Relaxed structures: amorphous Si95B5 oxynitride with 59% N

A learned potential made each cell by melting and quenching, and DFT then relaxed it at 0 K.

A cell of the glass, with its volume free (B2N36O25Si38), relaxed in r2SCAN+rVV10:
101
Lattice="10.3992 0 0 0 10.3992 0 0 0 10.3992" pbc="T T T"
Si 1.636 1.097 0.117
O 5.296 4.657 0.079
O 0.071 3.796 0.242
Si 3.233 8.879 0.155
Si 2.116 6.602 0.307
N 6.858 7.159 0.847
N 2.555 4.944 0.881
N 2.212 10.04 0.855
N 3.762 7.365 0.999
Si 8.422 8.046 0.984
Si 5.451 8.132 0.996
Si 9.53 0.597 1.118
Si 5.659 2.089 1.434
N 1.801 2.32 1.395
Si 1.203 3.938 1.376
Si 4.12 4.462 1.359
N 8.369 4.822 1.384
Si 6.619 5.193 1.357
N 8.264 9.812 1.379
N 6.731 3.345 1.63
B 8.123 3.335 1.568
N 8.979 2.14 1.741
O 1.334 7.173 1.695
N 4.166 2.838 1.857
B 3.018 2.046 2.169
O 9.235 7.214 2.16
N 5.146 5.442 2.348
N 0.191 0.349 2.532
N 5.914 0.773 2.521
Si 9.227 5.626 2.585
Si 4.242 6.841 2.635
Si 1.82 10.219 2.556
N 5.097 8.291 2.737
N 0.387 4.736 2.766
Si 7.455 10.394 2.834
N 3.104 0.894 3.049
Si 9.614 1.554 3.258
Si 1.643 7.331 3.317
O 2.013 8.903 3.455
O 3.024 6.497 3.614
O 7.357 9.015 3.671
Si 4.684 0.8 3.791
O 8.297 0.898 3.933
O 8.209 5.526 3.9
O 10.277 2.609 4.202
O 2.38 3.451 4.207
Si 0.805 3.919 4.218
Si 5.898 8.578 4.179
O 4.698 2.164 4.708
N 0.751 6.925 4.731
N 5.191 10.003 4.934
N 5.962 7.131 5.134
Si 7.531 6.314 5.167
Si 3.478 2.994 5.37
O 8.533 7.556 5.36
O 10.385 9.451 5.486
Si 10.05 7.898 5.618
N 0.463 4.461 5.799
O 4.09 4.397 5.917
Si 1.077 6.015 6.235
O 7.507 5.262 6.386
O 7.133 0.967 6.541
N 0.015 1.474 6.478
Si 5.828 10.37 6.515
N 2.793 2.119 6.694
Si 5.333 7.575 6.705
Si 0.044 3.126 6.873
O 3.866 8.26 6.857
Si 0.334 10.263 6.872
Si 8.682 1.29 7.026
O 6.267 8.878 7.01
N 2.497 6.196 7.136
N 0.156 7.23 7.184
N 8.768 2.994 7.315
Si 3.913 5.229 7.304
N 1.903 9.712 7.383
Si 3.023 0.632 7.63
O 5.184 6.22 7.612
Si 7.921 4.401 7.689
Si 2.448 7.959 7.687
N 4.739 0.419 7.796
N 9.224 10.21 7.782
O 8.046 7.673 7.915
Si 2.511 2.93 8.233
N 0.99 3.679 8.216
O 6.588 3.876 8.428
N 3.857 3.951 8.511
N 9.067 5.285 8.644
Si 9.411 6.983 8.568
Si 8.271 9.131 8.68
N 2.517 1.459 9.11
O 7.066 10.111 9.187
Si 5.321 3.442 9.287
Si 0.115 4.656 9.303
Si 5.535 0.271 9.362
N 2.489 7.852 9.403
O 0.775 6.088 9.74
N 9.244 8.203 9.872
N 5.508 1.864 10.066
O 0.038 0.815 10.192
N 4.874 9.421 10.365

A cell of the glass, with its volume free (B2N36O25Si38), relaxed in r2SCAN+rVV10:
101
Lattice="10.4915 0 0 0 10.4915 0 0 0 10.4915" pbc="T T T"
N 3.429 6.56 0.136
Si 0.476 3.424 0.306
Si 0.674 8.47 0.444
Si 3.236 2.746 0.49
O 5.779 5.245 0.538
O 8.036 0.67 0.649
N 2.608 1.098 0.81
O 10.059 4.665 0.84
N 7.333 8.325 0.839
N 2.222 8.793 1.092
Si 0.965 0.662 1.226
N 10.485 2.122 1.352
Si 3.349 10.049 1.497
N 4.569 8.774 1.576
Si 3.42 7.438 1.722
B 7.249 0.924 1.759
O 6.102 0.211 1.886
N 3.922 3.468 1.907
Si 5.028 4.862 1.931
N 10.142 8.255 1.878
Si 6.193 9.053 1.939
Si 8.452 7.883 2.077
O 8.497 6.278 2.26
Si 9.66 5.18 2.387
O 4.431 6.254 2.485
N 7.729 1.826 2.73
Si 9.4 2.3 2.736
O 6.21 4.263 2.808
N 0.894 10.392 2.77
O 3.552 0.155 3.009
Si 0.93 8.639 3.04
N 8.944 3.878 3.137
N 2.257 7.438 3.084
O 1.781 2.365 3.346
O 0.439 5.589 3.297
N 7.249 8.585 3.265
Si 3.164 3.202 3.439
Si 7.331 3.355 3.441
O 2.767 4.68 3.943
Si 0.979 1.078 3.99
Si 1.86 6.049 3.997
O 9.969 1.635 4.145
Si 3.514 0.515 4.544
O 6.826 6.3 4.6
N 4.002 2.192 4.659
O 0.528 8.556 4.653
Si 7.23 7.877 4.826
N 6.936 3.514 5.109
O 8.786 7.682 5.171
N 1.903 0.502 5.279
O 4.347 9.9 5.342
Si 7.282 5.142 5.629
N 1.818 6.323 5.698
Si 9.962 8.466 5.877
O 8.886 5.127 5.999
O 9.561 9.999 6.229
Si 3.986 2.721 6.262
Si 7.138 2.42 6.413
N 3.697 4.371 6.447
N 6.572 8.404 6.402
N 7.318 0.723 6.498
B 1.567 10.404 6.576
Si 2.129 4.984 6.742
N 0.965 3.677 6.848
N 8.835 2.658 6.887
Si 3.937 9.371 6.852
Si 9.014 0.877 6.996
Si 9.728 4.129 6.996
N 6.279 5.552 6.968
Si 2.409 7.391 6.975
N 4.127 7.658 6.987
N 2.209 9.166 7.013
N 5.553 2.781 7.229
Si 5.728 7.173 7.335
O 10.339 7.678 7.288
Si 6.53 9.908 7.309
N 0.778 0.769 7.499
Si 5.067 4.499 7.453
N 3.185 1.955 7.564
Si 1.543 2.306 7.742
N 4.907 10.429 7.788
N 2.132 6.039 8.102
O 9.849 5.131 8.327
Si 4.872 1.581 8.513
N 9.008 0.781 8.702
Si 10.027 6.747 8.651
O 4.531 4.925 8.883
N 7.19 9.525 8.857
Si 0.087 0.632 9.099
N 5.903 7.204 9.077
O 6.41 1.508 9.233
O 8.623 7.255 9.24
O 0.649 2.299 9.33
Si 7.608 0.507 9.59
Si 7.271 8.047 9.66
O 4.293 2.384 9.833
Si 2.085 5.894 9.827
Si 4.936 6.096 9.942
N 0.692 7.038 9.938
N 2.009 4.083 10.444
N 0.376 10.134 10.404

A cell of the glass, with its volume free (B2N36O25Si38), relaxed in r2SCAN+rVV10:
101
Lattice="10.5045 0 0 0 10.5045 0 0 0 10.5045" pbc="T T T"
N 3.612 4.174 0.004
O 1.242 2.945 0.39
Si 5.328 4.098 0.506
Si 7.611 5.838 0.7
O 7.296 0.265 0.773
O 9.42 2.145 1.003
N 8.68 4.564 0.974
N 1.907 9.959 0.999
Si 2.627 3.327 1.119
N 3.437 1.777 1.241
O 10.116 8.115 1.473
N 4.616 6.991 1.685
O 2.184 7.43 1.73
Si 1.101 8.638 1.877
Si 8.683 3.165 1.997
Si 2.498 0.651 2.143
O 7.261 6.61 2.092
Si 7.664 0.519 2.303
N 5.612 4.386 2.252
B 3.401 7.397 2.349
N 7.252 2.267 2.475
Si 5.786 6.103 2.562
N 1.065 1.419 2.749
N 2.232 3.954 2.679
N 9.105 0.042 2.806
O 6.503 10.045 3.008
Si 0.859 3.015 3.206
Si 6.127 3.197 3.427
N 9.721 3.531 3.43
Si 0.023 0.218 3.5
N 1.044 9.277 3.463
N 3.338 0.143 3.686
N 3.408 7.757 3.771
N 4.473 2.789 4.159
Si 3.085 3.862 4.214
O 5.608 6.237 4.153
Si 2.546 9.161 4.274
Si 6.661 9.888 4.578
Si 4.24 1.175 4.748
O 1.694 2.914 4.789
N 7.209 3.415 4.816
Si 4.185 6.655 4.797
Si 8.903 4.001 4.948
N 10.389 0.778 5.15
N 5.948 0.86 5.245
N 3.171 5.241 5.187
O 5.49 9.006 5.306
O 8.1 9.66 5.254
O 8.597 5.548 5.363
Si 0.591 2.136 5.846
O 2.354 8.998 5.877
Si 9.024 0.218 6.045
Si 6.782 2.229 5.976
N 10.069 3.44 6.198
N 3.812 0.714 6.387
O 8.14 1.525 6.44
O 4.379 6.952 6.363
Si 5.158 10.091 6.525
Si 3.321 5.805 6.928
Si 8.134 5.955 6.91
O 1.415 1.777 7.148
O 5.823 2.849 7.136
O 6.826 4.957 7.306
B 5.696 4.215 7.426
N 7.754 7.468 7.356
Si 2.652 8.617 7.421
O 9.541 10.177 7.449
Si 2.728 0.998 7.685
Si 0.002 4.162 7.73
O 9.579 5.506 7.699
N 2.223 6.963 7.736
O 4.315 8.983 7.662
O 6.333 10.069 7.675
N 4.291 4.651 7.806
O 1.746 4.287 7.925
N 2.261 10.015 8.41
Si 3.156 3.802 8.797
N 3.272 2.091 8.888
Si 7.672 7.763 8.945
Si 5.415 9.392 8.89
Si 9.102 0.007 8.975
O 7.919 1.156 9.067
N 9.902 3.514 9.197
Si 1.779 6.879 9.479
N 6.011 8.009 9.636
N 8.652 9.023 9.645
N 0.048 0.639 9.695
N 0.803 8.318 9.692
N 5.145 0.232 9.841
Si 1.317 9.954 9.848
O 3.421 7.051 9.9
Si 6.673 1.143 10.115
Si 9.805 5.038 10.135
N 8.652 6.605 10.058
Si 4.267 1.622 10.229
Si 10.423 2.251 10.249
N 0.784 5.748 10.171
N 5.755 2.575 10.37
N 6.061 5.529 10.424
Si 9.775 7.966 10.394
Si 4.94 6.909 10.465

A cell of the glass, with its volume free (B2N36O25Si38), relaxed in r2SCAN+rVV10:
101
Lattice="10.4398 0 0 0 10.4398 0 0 0 10.4398" pbc="T T T"
Si 4.309 1.87 0.069
N 8.396 0.35 0.205
Si 7.448 1.847 0.452
O 10.413 2.661 0.738
O 3.789 6.426 1.007
Si 3.164 7.888 0.984
Si 7.241 6.007 1.23
N 6.02 4.742 1.294
Si 5.922 8.662 1.391
Si 0.808 9.388 1.493
O 1.648 7.943 1.623
N 4.035 1.472 1.739
Si 8.43 0.017 1.927
Si 4.545 5.299 1.901
N 4.285 8.947 1.88
O 3.439 4.118 1.984
O 6.214 7.144 1.966
O 2.019 10.326 2.073
N 7.63 1.556 2.172
N 8.635 6.645 2.205
Si 0.367 3.019 2.287
O 0.418 4.661 2.293
N 7.278 9.237 2.335
Si 3.599 10.417 2.381
O 8.355 4.291 2.528
N 10.003 9.854 2.599
Si 3.331 2.714 2.703
O 1.75 2.414 2.832
Si 9.539 5.38 2.93
Si 8.084 2.827 3.163
Si 7.857 7.812 3.197
N 9.721 2.448 3.567
N 4.594 5.645 3.559
N 4.129 0.042 4.063
N 4.002 2.847 4.323
O 7.04 3.189 4.345
Si 10.366 9.438 4.356
N 8.977 8.396 4.472
B 4.413 9.241 4.539
N 10.032 5.578 4.574
N 6.994 7.102 4.568
Si 5.422 6.534 4.69
Si 3.94 4.555 4.758
O 2.368 4.913 4.885
N 0.919 8.138 5.102
Si 4.362 1.416 5.198
Si 10.047 1.98 5.166
N 4.724 8.118 5.171
N 0.232 0.343 5.402
Si 0.88 4.821 5.511
Si 10.047 7.008 5.521
Si 7.804 8.08 5.746
Si 7.084 2.718 5.884
N 0.595 3.168 5.926
N 4.946 5.366 5.94
N 5.869 1.45 6.003
N 8.582 1.937 6.123
O 7.179 9.478 6.224
O 3.431 0.791 6.374
Si 1.751 7.72 6.583
O 8.866 7.259 6.672
N 0.859 6.137 6.757
O 7.008 4.042 6.864
Si 4.795 7.94 6.958
Si 0.611 0.065 7.141
Si 6.263 0.116 7.057
O 3.276 7.384 7.05
B 1.036 2.833 7.276
Si 5.917 5.201 7.363
O 3.652 3.002 7.605
N 6.14 6.997 7.614
N 1.407 9.066 7.606
N 1.417 1.479 7.712
N 5.034 9.47 7.656
Si 8.687 1.424 7.753
Si 3.119 1.46 7.845
N 9.568 0.012 7.983
O 1.281 3.857 8.083
O 7.155 0.938 8.162
O 9.468 2.576 8.567
Si 1.086 5.468 8.599
Si 3.691 4.113 8.848
N 5.341 4.577 8.842
O 2.761 5.426 8.872
O 8.262 8.489 9.122
O 0.928 7.015 9.194
Si 6.928 7.546 9.212
N 3.879 0.723 9.275
Si 1.431 8.524 9.254
Si 4.43 9.504 9.291
Si 9.208 9.758 9.517
O 10.294 4.911 9.619
Si 9.626 3.482 9.934
N 3.056 8.592 9.852
N 7.307 6.128 10.007
O 3.38 3.154 10.122
N 5.803 8.712 10.113
Si 6.395 4.075 10.16
N 0.313 9.399 10.277
N 5.907 2.312 10.366
N 8.006 3.424 10.387
